Relaxed structures from a DFT study of one H2 molecule in amorphous silicon oxycarbide with 9% C and no H (modelled as Si42C10O64)

They can include metastable forms, forms that only their symmetry keeps from distorting, and reference structures, such as a clean host or a free molecule. Many lattices were held, and may come from another functional. Learned potentials proposed many of the starting structures, and made any amorphous part.

A cell of the film with one added H2 (10 C, 2 H, 64 O and 42 Si atoms), relaxed in r2SCAN+rVV10:
118
Lattice="11.5211 0.0333 0.2848 0.0338 11.5168 0.5109 0.2905 0.5199 11.7174" pbc="T T T"
O 0.249 8.834 0.48
Si 11.066 0.726 0.606
Si 7.919 7.416 0.654
O 4.879 2.657 0.848
C 4.297 5.519 0.87
O 9.729 1.338 1.327
O 1.621 4.456 1.412
O 11.36 6.432 1.441
Si 0.414 3.329 1.502
O 6.969 4.509 1.509
O 2.721 1.25 1.597
Si 9.976 5.596 1.623
O 6.614 7.097 1.571
O 8.792 8.42 1.602
Si 5.883 5.706 1.874
O 10.469 4.094 1.959
Si 0.527 9.29 2.004
Si 3.993 2.144 2.1
Si 2.948 5.119 2.14
C 0.264 11.12 2.183
O 7.414 1.411 2.354
Si 1.493 0.653 2.528
O 1.984 8.841 2.531
Si 8.925 1.039 2.676
O 9.271 6.25 2.924
O 4.885 1.132 2.999
C 0.759 2.314 3.083
O 2.586 6.434 3.064
Si 9.208 7.882 3.104
C 3.578 3.661 3.157
Si 6.33 1.61 3.522
O 5.543 5.607 3.453
C 10.759 8.685 3.628
O 9.07 10.977 3.593
Si 2.466 7.913 3.774
O 6.31 3.166 3.873
Si 10.581 10.489 3.85
O 9.557 1.74 3.996
Si 2.097 3.191 4.1
Si 5.1 4.184 4.118
O 2.183 11.2 4.189
O 8.097 8.06 4.256
O 3.897 8.537 4.263
Si 10.901 2.361 4.629
O 1.407 4.551 4.691
O 6.807 0.82 4.81
O 10.44 3.852 5.105
O 2.562 2.188 5.304
C 1.423 8.423 5.342
Si 1.355 10.339 5.32
O 11.303 10.828 5.279
O 11.014 6.384 5.418
Si 11.192 8.001 5.353
O 5.896 7.713 5.648
O 5.048 4.296 5.726
Si 11.506 4.889 5.718
O 3.605 6.46 5.691
Si 4.329 7.941 5.709
Si 7.378 8.291 5.663
O 7.342 9.875 5.923
O 11.568 1.708 5.999
Si 1.557 1.353 6.266
O 4.965 10.9 6.423
Si 6.564 11.196 6.388
Si 4.173 5.264 6.643
O 10.339 8.586 6.643
O 8.065 7.563 6.931
C 1.928 11.058 6.889
O 0.266 4.553 7.006
O 2.958 4.402 7.221
Si 1.869 8.052 7.203
C 3.679 8.614 7.373
Si 3.708 10.548 7.391
O 1.838 1.762 7.818
O 5.011 6.045 7.786
O 1.643 6.559 7.818
Si 9.224 8.279 7.808
O 7.208 11.705 7.771
Si 1.575 4.929 7.883
H 8.554 4.283 8.008
H 7.959 4.733 8.027
O 0.875 8.948 8.192
Si 0.911 10.553 8.395
Si 4.642 7.449 8.531
O 8.692 9.64 8.526
O 3.967 11.559 8.693
Si 2.652 0.791 8.88
O 11.047 11.418 8.887
O 9.681 7.243 8.96
O 6.002 8.176 9.033
Si 7.831 10.931 9.041
O 1.564 4.192 9.308
O 10.446 2.415 9.523
Si 10.287 0.785 9.559
O 1.757 11 9.73
O 3.866 6.942 9.865
O 6.519 10.552 9.945
O 8.765 11.91 9.918
O 10.712 5.045 10.031
O 2.842 1.783 10.12
Si 10.263 6.584 10.317
Si 6.229 9.037 10.399
Si 2.199 3.261 10.481
Si 10.523 3.567 10.697
O 11.609 7.459 10.66
O 3.579 4.105 10.821
O 6.468 4.736 10.876
O 7.647 8.63 11.046
O 8.983 3.695 11.355
Si 3.98 7.386 11.429
O 4.955 8.726 11.377
C 0.583 2.948 11.543
O 10.928 11.906 11.527
Si 4.969 4.479 11.597
Si 7.929 4.889 11.724
Si 0.834 7.825 11.742
C 9.131 6.412 11.817
O 2.433 7.676 11.799

A cell of the film with one added H2 (10 C, 2 H, 64 O and 42 Si atoms), relaxed in r2SCAN+rVV10:
118
Lattice="11.5211 0.0333 0.2848 0.0338 11.5168 0.5109 0.2905 0.5199 11.7174" pbc="T T T"
O 0.25 8.831 0.471
Si 11.066 0.723 0.597
Si 7.919 7.415 0.645
O 4.88 2.652 0.839
C 4.298 5.516 0.861
O 9.729 1.334 1.317
O 1.622 4.453 1.401
O 11.36 6.429 1.432
H 6.366 10.632 1.379
Si 0.415 3.326 1.493
O 6.97 4.506 1.502
O 2.722 1.247 1.588
Si 9.977 5.593 1.614
O 6.615 7.095 1.564
O 8.797 8.415 1.591
H 5.98 10.068 1.678
O 10.47 4.091 1.95
Si 5.884 5.704 1.865
Si 0.527 9.287 1.995
Si 3.994 2.14 2.091
Si 2.949 5.116 2.13
C 0.265 11.117 2.174
O 7.416 1.412 2.345
Si 1.493 0.65 2.519
O 1.984 8.839 2.522
Si 8.926 1.036 2.667
O 9.272 6.246 2.916
O 4.885 1.129 2.992
C 0.76 2.311 3.074
C 3.579 3.658 3.147
O 2.587 6.431 3.054
Si 9.209 7.879 3.094
O 5.543 5.604 3.445
Si 6.331 1.608 3.514
C 10.76 8.682 3.619
O 9.07 10.975 3.584
Si 2.466 7.91 3.764
Si 10.581 10.486 3.841
O 6.31 3.164 3.865
O 9.559 1.738 3.987
Si 2.098 3.188 4.09
Si 5.1 4.181 4.108
O 8.097 8.059 4.245
O 2.183 11.197 4.18
O 3.898 8.535 4.252
Si 10.903 2.359 4.62
O 1.408 4.548 4.679
O 6.809 0.817 4.801
O 10.441 3.85 5.097
O 2.563 2.185 5.294
Si 11.192 7.998 5.345
C 1.423 8.421 5.333
Si 1.356 10.336 5.311
O 11.303 10.825 5.269
O 11.016 6.381 5.409
O 5.897 7.712 5.636
O 5.047 4.294 5.716
Si 11.509 4.887 5.709
O 3.605 6.458 5.681
Si 4.33 7.939 5.7
Si 7.378 8.289 5.653
O 7.344 9.873 5.913
O 11.57 1.706 5.99
Si 1.559 1.35 6.257
O 4.967 10.898 6.413
Si 6.565 11.193 6.379
Si 4.174 5.263 6.634
O 10.339 8.583 6.635
O 8.066 7.56 6.92
C 1.929 11.056 6.88
O 0.27 4.551 6.996
O 2.96 4.401 7.214
Si 1.87 8.05 7.194
C 3.68 8.612 7.364
Si 3.709 10.546 7.381
O 1.84 1.76 7.809
O 5.012 6.046 7.774
O 1.644 6.557 7.81
Si 9.224 8.276 7.798
O 7.209 11.702 7.762
Si 1.578 4.927 7.875
O 0.875 8.946 8.183
Si 0.912 10.55 8.386
Si 4.643 7.448 8.522
O 8.691 9.636 8.518
O 3.969 11.556 8.683
Si 2.654 0.788 8.871
O 9.68 7.236 8.949
O 11.047 11.415 8.878
O 6 8.179 9.026
Si 7.83 10.927 9.034
O 1.565 4.191 9.3
O 10.445 2.41 9.515
Si 10.288 0.781 9.55
O 1.758 10.998 9.721
O 3.867 6.939 9.854
O 6.518 10.552 9.937
O 8.765 11.904 9.911
O 10.708 5.041 10.019
O 2.847 1.781 10.11
Si 10.262 6.581 10.307
Si 6.227 9.038 10.394
Si 2.2 3.258 10.472
Si 10.523 3.563 10.687
O 11.608 7.455 10.651
O 3.58 4.102 10.813
O 6.47 4.731 10.869
O 7.646 8.627 11.037
O 8.983 3.692 11.345
Si 3.979 7.382 11.419
O 4.953 8.722 11.371
C 0.584 2.944 11.534
O 10.928 11.901 11.518
Si 4.97 4.475 11.588
Si 7.93 4.886 11.718
Si 0.834 7.822 11.733
C 9.13 6.409 11.808
O 2.433 7.67 11.789

A cell of the film with one added H2 (10 C, 2 H, 64 O and 42 Si atoms), relaxed in r2SCAN+rVV10:
118
Lattice="11.5211 0.0333 0.2848 0.0338 11.5168 0.5109 0.2905 0.5199 11.7174" pbc="T T T"
O 0.257 8.823 0.488
Si 11.072 0.715 0.614
Si 7.926 7.407 0.662
O 4.885 2.645 0.855
C 4.303 5.509 0.879
O 9.735 1.326 1.334
O 1.627 4.446 1.419
Si 0.42 3.319 1.51
O 6.975 4.498 1.518
O 11.366 6.423 1.452
O 2.727 1.24 1.604
Si 9.982 5.586 1.632
O 6.621 7.087 1.578
O 8.8 8.409 1.61
Si 5.89 5.696 1.882
O 10.475 4.084 1.968
Si 0.535 9.28 2.012
Si 3.999 2.133 2.107
Si 2.954 5.108 2.147
C 0.271 11.109 2.191
O 7.42 1.398 2.361
Si 1.499 0.643 2.536
O 1.992 8.832 2.54
Si 8.931 1.027 2.684
O 9.276 6.239 2.933
O 4.89 1.121 3.007
C 0.765 2.303 3.091
O 2.593 6.424 3.072
Si 9.215 7.872 3.112
C 3.584 3.65 3.163
Si 6.337 1.599 3.529
O 5.549 5.596 3.461
C 10.767 8.674 3.636
O 9.077 10.966 3.601
Si 2.475 7.902 3.782
O 6.316 3.155 3.879
Si 10.589 10.478 3.858
O 9.563 1.729 4.003
Si 2.103 3.18 4.107
Si 5.106 4.173 4.124
O 2.19 11.19 4.197
O 8.103 8.051 4.263
O 3.907 8.524 4.272
Si 10.907 2.351 4.637
O 1.412 4.539 4.698
O 6.814 0.808 4.817
O 10.445 3.841 5.113
O 2.569 2.176 5.311
C 1.431 8.413 5.349
Si 1.363 10.328 5.328
O 11.31 10.817 5.287
O 11.021 6.374 5.423
Si 11.201 7.99 5.36
O 5.051 4.283 5.731
Si 11.512 4.878 5.725
O 3.612 6.447 5.701
O 5.905 7.697 5.66
Si 4.338 7.927 5.719
Si 7.385 8.278 5.672
O 7.347 9.862 5.933
O 11.575 1.698 6.007
Si 1.564 1.342 6.274
O 4.973 10.891 6.433
Si 6.572 11.185 6.395
Si 4.177 5.247 6.652
O 10.349 8.575 6.651
O 8.077 7.55 6.937
C 1.936 11.047 6.898
O 0.269 4.544 7.013
O 2.958 4.387 7.223
Si 1.877 8.04 7.211
C 3.688 8.602 7.382
Si 3.716 10.537 7.4
O 1.845 1.752 7.825
O 5.01 6.027 7.798
O 1.651 6.548 7.825
Si 9.235 8.267 7.814
O 7.22 11.695 7.776
Si 1.58 4.917 7.889
O 0.883 8.937 8.2
H 5.518 2.464 8.274
Si 0.919 10.542 8.404
Si 4.647 7.434 8.541
O 8.7 9.627 8.533
H 5.698 3.075 8.663
O 3.974 11.55 8.701
Si 2.659 0.782 8.889
O 11.054 11.405 8.896
O 9.691 7.23 8.967
O 6.01 8.153 9.045
Si 7.839 10.918 9.048
O 1.57 4.183 9.315
O 10.449 2.401 9.533
Si 10.293 0.771 9.568
O 1.766 10.989 9.738
O 3.867 6.933 9.874
O 6.521 10.536 9.942
O 8.771 11.893 9.929
O 10.713 5.031 10.035
O 2.846 1.772 10.13
Si 10.271 6.572 10.325
Si 6.236 9.023 10.405
Si 2.204 3.251 10.488
Si 10.528 3.554 10.704
O 11.62 7.443 10.67
O 3.583 4.096 10.831
O 6.475 4.725 10.885
O 7.655 8.625 11.056
O 8.988 3.685 11.363
Si 3.986 7.376 11.438
O 4.963 8.714 11.385
O 10.936 11.892 11.536
C 0.588 2.938 11.551
Si 4.974 4.469 11.606
Si 7.936 4.88 11.735
C 9.137 6.403 11.825
O 2.44 7.665 11.813
Si 0.841 7.814 11.753

A cell of the film with one added H2 (10 C, 2 H, 64 O and 42 Si atoms), relaxed in r2SCAN+rVV10:
118
Lattice="11.5211 0.0333 0.2848 0.0338 11.5168 0.5109 0.2905 0.5199 11.7174" pbc="T T T"
O 0.25 8.833 0.469
Si 11.066 0.725 0.596
Si 7.919 7.414 0.646
O 4.879 2.656 0.839
C 4.298 5.518 0.861
O 9.73 1.337 1.317
O 1.623 4.454 1.4
O 11.362 6.431 1.431
Si 0.416 3.327 1.491
O 6.971 4.505 1.501
O 2.721 1.25 1.587
Si 9.979 5.594 1.612
O 6.616 7.093 1.562
O 8.79 8.418 1.595
O 10.471 4.092 1.948
Si 5.884 5.702 1.865
Si 0.528 9.289 1.993
Si 3.992 2.145 2.091
Si 2.948 5.118 2.129
C 0.265 11.119 2.172
O 7.414 1.414 2.343
Si 1.493 0.652 2.518
O 1.985 8.84 2.521
Si 8.925 1.04 2.666
O 9.274 6.246 2.913
H 5.795 9.935 2.923
H 6.53 10.046 2.866
O 4.881 1.135 2.994
C 0.759 2.313 3.073
C 3.578 3.661 3.147
O 2.584 6.433 3.053
Si 9.211 7.878 3.096
O 5.544 5.604 3.444
Si 6.33 1.608 3.512
C 10.762 8.684 3.617
O 9.07 10.977 3.581
Si 2.463 7.91 3.764
Si 10.582 10.488 3.839
O 6.31 3.163 3.865
O 9.558 1.738 3.986
Si 2.097 3.19 4.09
Si 5.1 4.182 4.109
O 2.183 11.198 4.178
O 8.11 8.05 4.256
O 3.893 8.537 4.253
Si 10.902 2.361 4.62
O 1.407 4.55 4.679
O 6.812 0.816 4.798
O 10.44 3.85 5.097
O 2.562 2.187 5.293
Si 11.19 8 5.344
C 1.421 8.422 5.332
Si 1.355 10.337 5.309
O 11.303 10.827 5.267
O 11.014 6.383 5.408
O 5.897 7.714 5.631
O 5.048 4.295 5.717
Si 11.507 4.888 5.708
O 3.606 6.459 5.68
Si 4.33 7.94 5.699
Si 7.379 8.288 5.656
O 7.348 9.872 5.917
O 11.568 1.707 5.989
Si 1.558 1.352 6.256
O 4.966 10.898 6.408
Si 6.566 11.193 6.375
Si 4.174 5.264 6.634
O 10.336 8.585 6.633
O 8.062 7.561 6.926
C 1.929 11.057 6.878
O 0.268 4.553 6.995
O 2.959 4.402 7.213
Si 1.87 8.051 7.193
C 3.68 8.614 7.362
Si 3.71 10.548 7.379
O 1.84 1.761 7.807
O 5.01 6.047 7.775
O 1.645 6.559 7.809
Si 9.223 8.278 7.799
O 7.205 11.703 7.761
Si 1.577 4.928 7.874
O 0.875 8.947 8.181
Si 0.913 10.552 8.385
Si 4.643 7.45 8.522
O 8.693 9.639 8.518
O 3.969 11.559 8.68
Si 2.654 0.79 8.869
O 9.682 7.239 8.95
O 11.049 11.417 8.877
O 6.001 8.18 9.025
Si 7.831 10.931 9.031
O 1.565 4.192 9.299
Si 10.289 0.785 9.548
O 10.448 2.414 9.513
O 1.76 10.998 9.719
O 3.868 6.943 9.855
O 6.522 10.553 9.939
O 8.766 11.911 9.905
O 10.71 5.043 10.018
O 2.846 1.782 10.108
Si 10.264 6.583 10.307
Si 6.23 9.038 10.392
Si 2.201 3.26 10.47
O 11.611 7.456 10.65
Si 10.525 3.565 10.685
O 3.58 4.104 10.811
O 6.471 4.733 10.868
O 7.648 8.629 11.039
O 8.984 3.694 11.343
Si 3.982 7.385 11.42
O 4.956 8.725 11.371
C 0.585 2.946 11.533
O 10.927 11.904 11.517
Si 4.97 4.478 11.587
Si 7.931 4.887 11.717
Si 0.836 7.824 11.732
C 9.132 6.411 11.807
O 2.435 7.674 11.79

A cell of the film with one added H2 (10 C, 2 H, 64 O and 42 Si atoms), relaxed in r2SCAN+rVV10:
118
Lattice="11.5211 0.0333 0.2848 0.0338 11.5168 0.5109 0.2905 0.5199 11.7174" pbc="T T T"
O 0.224 8.785 0.406
Si 11.041 0.677 0.532
Si 7.893 7.369 0.58
O 4.854 2.608 0.771
C 4.271 5.471 0.797
O 9.704 1.288 1.252
O 1.596 4.407 1.337
Si 0.388 3.28 1.428
O 6.943 4.46 1.437
O 11.335 6.383 1.366
O 2.695 1.202 1.521
Si 9.951 5.548 1.549
O 6.589 7.049 1.497
O 8.769 8.371 1.527
Si 5.858 5.658 1.8
O 10.443 4.046 1.885
Si 0.503 9.241 1.93
Si 3.968 2.095 2.023
Si 2.922 5.07 2.065
C 0.24 11.071 2.108
O 7.389 1.361 2.278
Si 1.468 0.605 2.453
O 1.96 8.793 2.457
Si 8.9 0.989 2.601
O 9.247 6.201 2.85
O 4.859 1.083 2.922
C 0.734 2.265 3.009
O 2.56 6.385 2.99
Si 9.183 7.834 3.03
C 3.553 3.611 3.081
Si 6.305 1.561 3.446
O 5.517 5.558 3.38
O 9.046 10.928 3.519
C 10.735 8.636 3.554
Si 2.442 7.864 3.7
O 6.285 3.117 3.796
Si 10.557 10.44 3.776
O 9.532 1.691 3.921
Si 2.072 3.141 4.025
Si 5.074 4.134 4.043
O 2.158 11.151 4.114
O 8.072 8.012 4.18
O 3.873 8.486 4.189
Si 10.876 2.313 4.555
O 1.382 4.5 4.616
O 6.782 0.769 4.734
O 10.413 3.803 5.032
O 2.539 2.137 5.228
Si 1.332 10.29 5.245
O 11.279 10.778 5.204
O 10.99 6.335 5.341
Si 11.168 7.952 5.279
C 1.399 8.374 5.267
Si 11.481 4.84 5.643
O 3.58 6.409 5.618
O 5.872 7.661 5.574
Si 4.306 7.889 5.635
Si 7.353 8.24 5.588
O 5.023 4.245 5.651
O 7.317 9.824 5.849
O 11.544 1.659 5.924
Si 1.534 1.303 6.191
O 4.941 10.851 6.347
Si 6.539 11.146 6.311
Si 4.147 5.21 6.57
O 10.316 8.536 6.569
C 1.905 11.009 6.815
O 0.24 4.505 6.931
O 8.043 7.511 6.853
O 2.93 4.35 7.144
Si 1.846 8.002 7.129
C 3.656 8.564 7.299
Si 3.684 10.499 7.317
O 1.815 1.714 7.742
O 4.983 5.991 7.714
O 1.619 6.51 7.745
Si 9.2 8.228 7.732
O 7.185 11.656 7.694
Si 1.55 4.879 7.808
O 0.852 8.899 8.118
Si 0.889 10.504 8.321
H 5.531 2.336 8.386
Si 4.618 7.397 8.458
O 8.667 9.588 8.45
H 5.573 3.057 8.574
O 3.944 11.514 8.617
Si 2.628 0.745 8.806
O 11.024 11.368 8.814
O 9.654 7.189 8.884
O 5.979 8.122 8.96
Si 7.806 10.88 8.965
O 1.538 4.144 9.233
Si 10.262 0.735 9.485
O 10.418 2.364 9.45
O 1.737 10.951 9.654
O 3.841 6.893 9.791
O 8.74 11.856 9.844
O 6.491 10.502 9.864
O 2.813 1.734 10.047
O 10.682 4.994 9.955
Si 10.237 6.535 10.243
Si 6.204 8.987 10.324
Si 2.172 3.213 10.406
Si 10.496 3.517 10.623
O 11.583 7.41 10.585
O 3.55 4.058 10.75
O 6.442 4.692 10.803
O 7.623 8.585 10.973
O 8.955 3.647 11.279
O 4.93 8.677 11.302
Si 3.954 7.338 11.354
C 0.557 2.9 11.469
Si 4.942 4.432 11.523
O 10.904 11.855 11.453
Si 7.903 4.842 11.653
C 9.105 6.364 11.743
O 2.408 7.627 11.724
Si 0.809 7.777 11.668

A cell of the film with one added H2 (10 C, 2 H, 64 O and 42 Si atoms), relaxed in r2SCAN+rVV10:
118
Lattice="12.1767 0.158 0.2167 0.1586 11.6059 -0.4266 0.2166 -0.4225 12.1184" pbc="T T T"
Si 0.808 10.445 -0.285
Si 2.372 4.039 0.129
O 7.172 9.526 0.171
Si 4.472 6.007 0.274
C 4.897 7.832 0.521
C 3.712 2.784 0.56
Si 3.104 8.582 0.643
Si 11.93 4.821 0.839
Si 5.444 3.278 0.928
O 3.469 0.131 1.021
O 10.745 5.887 1.017
O 6.437 1.963 1.055
C 11.387 3.04 1.134
C 1.688 7.432 1.112
Si 9.439 2.863 1.226
O 0.53 10.074 1.267
C 8.33 4.493 1.389
Si 7.714 9.881 1.626
C 1.286 4.52 1.686
O 7.585 11.446 1.703
Si 3.144 1.526 1.788
O 3.802 5.737 1.823
O 3.152 9.624 1.887
Si 9.543 5.65 2.023
Si 0.569 8.626 1.987
O 9.263 9.649 2.006
O 1.578 1.727 2.195
O 11.291 8.115 2.238
Si 2.224 6.039 2.279
Si 5.74 7.74 2.296
Si 7.284 1.391 2.352
Si 0.518 2.953 2.395
O 5.703 3.87 2.45
O 8.935 7.069 2.429
O 8.767 2.052 2.493
O 6.392 6.297 2.577
O 6.902 8.845 2.556
Si 7 4.792 2.721
Si 9.817 8.373 2.792
O 5.243 10.842 2.985
O 3.932 1.559 3.205
Si 4.067 9.739 3.196
O 10.2 4.902 3.32
O 4.641 8.228 3.414
H 11.273 0.236 3.624
H 10.575 0.499 3.604
O 0.95 8.844 3.551
O 6.485 1.501 3.775
O 2.021 6.517 3.855
Si 5.08 0.754 4.02
O 12.222 3.099 4.172
O 7.711 4.552 4.173
O 9.792 8.45 4.401
O 3.162 10.314 4.374
Si 9.273 4.615 4.637
Si 1.136 7.677 4.661
O 9.827 3.234 5.281
O 11.898 7.137 5.267
O 9.522 5.937 5.535
Si 10.304 7.369 5.496
Si 3.476 11.402 5.536
O 4.7 0.572 5.6
Si 11.42 2.98 5.585
O 2.149 0.905 5.956
O 1.71 8.428 5.996
O 11.759 1.59 6.363
O 11.793 4.149 6.656
O 9.956 8.023 6.912
O 3.347 10.458 6.862
O 0.81 10.898 6.941
Si 0.878 0.876 6.968
Si 1.907 9.67 7.053
Si 11.145 4.538 8.102
O 1.336 1.827 8.206
O 9.592 4.022 8.245
O 11.294 6.143 8.212
Si 10.333 7.429 8.354
O 1.857 9.051 8.539
O 2.358 4.345 8.803
O 7.049 3.346 9.125
O 11.032 8.699 9.063
Si 1.328 3.116 9.226
O 4.961 4.921 9.167
O 9.029 6.893 9.16
O 3.361 6.968 9.217
Si 8.663 3.268 9.347
O 11.989 3.847 9.289
O 9.141 1.716 9.455
Si 3.434 5.344 9.541
Si 2.316 8.126 9.765
O 4.655 2.462 9.963
Si 5.707 3.722 9.979
O 9.878 10.942 10.081
O 6.881 7.855 10.224
O 1.147 7.168 10.397
Si 10.567 9.5 10.385
O 3.608 0.145 10.583
Si 8.418 7.409 10.562
Si 9.89 0.937 10.662
O 11.474 1.304 10.664
O 8.864 3.984 10.787
Si 3.556 1.729 10.926
C 1.811 2.463 10.916
O 5.3 9.818 10.998
O 9.494 8.515 11.093
C 2.665 9.206 11.275
O 11.885 9.715 11.258
Si 3.898 10.57 11.26
O 0.515 4.938 11.365
C 3.183 5.202 11.368
Si 6.116 8.52 11.496
Si 0.369 1.466 11.637
Si 1.579 6.159 11.601
O 8.235 6.283 11.718
C 6.061 4.261 11.793
Si 7.909 4.693 11.91
O 0.965 0.021 12.108
O 9.284 1.486 12.066

A cell of the film with one added H2 (10 C, 2 H, 64 O and 42 Si atoms), relaxed in r2SCAN+rVV10:
118
Lattice="12.1767 0.158 0.2167 0.1586 11.6059 -0.4266 0.2166 -0.4225 12.1184" pbc="T T T"
Si 0.804 10.444 -0.289
Si 2.366 4.038 0.122
O 7.171 9.508 0.166
Si 4.465 6.005 0.27
C 4.891 7.829 0.516
C 3.707 2.782 0.552
Si 3.098 8.58 0.639
Si 11.924 4.818 0.834
Si 5.439 3.277 0.922
O 3.468 0.128 1.013
O 6.435 1.966 1.05
O 10.739 5.884 1.013
C 11.383 3.036 1.126
C 1.681 7.433 1.108
Si 9.436 2.856 1.22
O 0.521 10.079 1.263
C 8.325 4.487 1.385
Si 7.706 9.877 1.621
C 1.279 4.518 1.681
O 7.563 11.441 1.683
Si 3.141 1.522 1.778
O 3.795 5.735 1.818
O 3.146 9.623 1.882
Si 9.536 5.649 2.018
Si 0.562 8.631 1.983
O 9.255 9.655 2.01
O 1.577 1.725 2.188
O 11.283 8.118 2.231
Si 7.281 1.387 2.345
Si 2.216 6.038 2.276
Si 5.734 7.736 2.292
Si 0.514 2.949 2.387
O 5.693 3.869 2.446
O 8.928 7.071 2.415
O 8.77 2.037 2.484
O 6.387 6.294 2.572
O 6.894 8.843 2.554
Si 6.993 4.789 2.717
Si 9.809 8.372 2.785
O 5.239 10.836 2.985
O 3.935 1.554 3.191
Si 4.061 9.735 3.192
O 10.191 4.906 3.319
O 4.633 8.223 3.409
O 0.939 8.848 3.547
O 6.485 1.495 3.769
O 2.009 6.523 3.849
Si 5.077 0.749 4.013
O 12.202 3.077 4.159
O 7.703 4.55 4.168
O 9.78 8.443 4.395
O 3.156 10.309 4.371
H 3.469 3.758 4.607
Si 9.264 4.615 4.635
Si 1.125 7.682 4.656
H 3.006 4.176 5.017
O 9.816 3.233 5.278
O 11.889 7.139 5.264
O 9.513 5.935 5.535
Si 10.295 7.367 5.492
Si 3.466 11.402 5.528
O 4.689 0.576 5.591
Si 11.408 2.973 5.578
O 2.135 0.902 5.944
O 1.703 8.429 5.992
O 11.744 1.58 6.352
O 11.789 4.14 6.647
O 9.944 8.024 6.907
O 3.338 10.463 6.858
O 0.8 10.896 6.936
Si 0.867 0.873 6.958
Si 1.899 9.67 7.05
Si 11.139 4.534 8.092
O 1.325 1.826 8.194
O 9.587 4.016 8.238
O 11.286 6.139 8.197
Si 10.327 7.425 8.347
O 1.852 9.051 8.535
O 2.352 4.343 8.795
O 7.043 3.343 9.119
O 11.03 8.693 9.056
Si 1.322 3.114 9.217
O 4.954 4.917 9.159
O 9.025 6.889 9.155
O 3.355 6.966 9.211
Si 8.657 3.264 9.34
O 11.984 3.848 9.281
O 9.135 1.711 9.447
Si 3.428 5.342 9.535
Si 2.311 8.124 9.76
O 4.651 2.459 9.955
Si 5.702 3.72 9.972
O 9.876 10.938 10.073
O 6.875 7.848 10.218
O 1.142 7.166 10.391
Si 10.565 9.496 10.378
O 3.606 0.142 10.576
Si 8.414 7.405 10.557
Si 9.886 0.933 10.653
O 11.469 1.302 10.654
O 8.858 3.977 10.781
Si 3.552 1.726 10.918
C 1.807 2.461 10.907
O 5.299 9.815 10.993
O 9.492 8.511 11.085
C 2.661 9.204 11.271
O 11.883 9.711 11.252
Si 3.896 10.566 11.252
O 0.51 4.936 11.36
C 3.177 5.201 11.363
Si 6.111 8.513 11.491
Si 0.364 1.464 11.627
Si 1.572 6.158 11.596
O 8.233 6.277 11.711
C 6.056 4.259 11.787
Si 7.904 4.688 11.905
O 0.961 0.02 12.098
O 9.28 1.482 12.057

A cell of the film with one added H2 (10 C, 2 H, 64 O and 42 Si atoms), relaxed in r2SCAN+rVV10:
118
Lattice="12.1767 0.158 0.2167 0.1586 11.6059 -0.4266 0.2166 -0.4225 12.1184" pbc="T T T"
Si 0.801 10.445 -0.28
Si 2.371 4.038 0.129
O 7.159 9.535 0.165
Si 4.469 6.005 0.277
C 4.894 7.829 0.521
C 3.713 2.783 0.558
Si 3.1 8.582 0.645
Si 11.929 4.82 0.84
Si 5.445 3.279 0.93
O 3.475 0.129 1.017
O 10.746 5.887 1.022
O 6.44 1.966 1.065
C 11.386 3.038 1.132
C 1.683 7.434 1.115
Si 9.44 2.86 1.223
O 0.522 10.082 1.274
C 8.331 4.491 1.39
Si 7.709 9.881 1.62
C 1.284 4.519 1.687
O 7.578 11.446 1.702
Si 3.147 1.524 1.784
O 3.798 5.737 1.825
O 3.15 9.625 1.888
Si 9.543 5.649 2.026
Si 0.565 8.632 1.991
O 9.258 9.649 2
O 1.581 1.726 2.191
O 11.287 8.119 2.242
Si 2.219 6.039 2.281
Si 5.738 7.738 2.294
Si 7.289 1.391 2.359
Si 0.517 2.949 2.392
O 8.933 7.069 2.427
O 8.777 2.042 2.49
O 5.7 3.872 2.452
O 6.392 6.297 2.575
O 6.9 8.844 2.55
Si 6.999 4.792 2.722
Si 9.811 8.374 2.79
O 5.243 10.84 2.988
O 3.936 1.558 3.201
Si 4.066 9.738 3.197
O 10.198 4.904 3.326
O 4.641 8.227 3.414
O 0.949 8.846 3.553
O 6.489 1.499 3.781
O 2.014 6.517 3.857
Si 5.08 0.753 4.02
O 12.208 3.078 4.165
O 7.708 4.553 4.173
O 9.781 8.452 4.4
O 3.162 10.309 4.377
Si 9.269 4.619 4.641
Si 1.131 7.679 4.663
O 9.821 3.238 5.287
O 11.891 7.143 5.267
O 9.516 5.942 5.538
Si 10.297 7.374 5.496
Si 3.471 11.401 5.535
O 4.695 0.572 5.598
Si 11.413 2.977 5.584
O 2.143 0.903 5.954
O 1.707 8.429 5.999
O 11.752 1.585 6.36
O 11.795 4.146 6.651
O 9.949 8.03 6.912
O 3.342 10.461 6.864
O 0.806 10.899 6.943
Si 0.873 0.876 6.966
Si 1.903 9.671 7.056
Si 11.146 4.543 8.096
O 1.331 1.83 8.201
O 9.591 4.035 8.241
O 11.297 6.148 8.2
Si 10.333 7.431 8.352
O 1.854 9.052 8.541
O 2.358 4.346 8.803
O 7.05 3.345 9.126
O 11.034 8.698 9.064
Si 1.327 3.118 9.224
O 4.962 4.925 9.17
O 9.033 6.891 9.161
O 3.359 6.97 9.221
Si 8.666 3.276 9.343
O 11.989 3.853 9.285
O 9.161 1.729 9.441
Si 3.434 5.345 9.543
Si 2.312 8.126 9.768
O 4.648 2.47 9.961
Si 5.707 3.723 9.979
H 6.778 0.397 10.138
O 9.886 10.948 10.069
O 6.877 7.847 10.223
O 1.143 7.166 10.397
Si 10.565 9.504 10.382
O 3.605 0.145 10.581
Si 8.416 7.408 10.56
Si 9.893 0.943 10.653
O 11.477 1.308 10.66
O 8.864 3.988 10.785
H 6.827 0.345 10.88
Si 3.556 1.729 10.924
C 1.811 2.464 10.914
O 5.282 9.8 10.985
O 9.484 8.525 11.087
C 2.655 9.206 11.279
O 11.877 9.713 11.265
Si 3.89 10.567 11.256
O 0.513 4.937 11.366
C 3.181 5.202 11.37
Si 6.109 8.514 11.492
Si 0.37 1.467 11.634
Si 1.576 6.159 11.602
O 8.238 6.285 11.72
C 6.062 4.261 11.794
Si 7.91 4.694 11.911
O 0.962 0.021 12.106
O 9.284 1.489 12.058
